Relaxed structures from a DFT study of gaseous PdO; name: palladium monoxide

They can include metastable forms and fragments. An ion may have rearranged or come apart. Learned potentials proposed many of the starting structures.

The neutral form of PdO (1 O and 1 Pd atoms, triplet), relaxed in ωB97X-D3(BJ):
2
pbc="F F F"
Pd 0.375 0.822 0.197
O -0.375 -0.822 -0.197

The cation of PdO (1 O and 1 Pd atoms, charge +1, quartet), relaxed in ωB97X-D3(BJ):
2
pbc="F F F"
Pd 0.33 0.806 0.18
O -0.33 -0.806 -0.18

The anion of PdO (1 O and 1 Pd atoms, charge -1, doublet), relaxed in ωB97X-D3(BJ):
2
pbc="F F F"
Pd 0.339 0.831 0.185
O -0.339 -0.831 -0.185
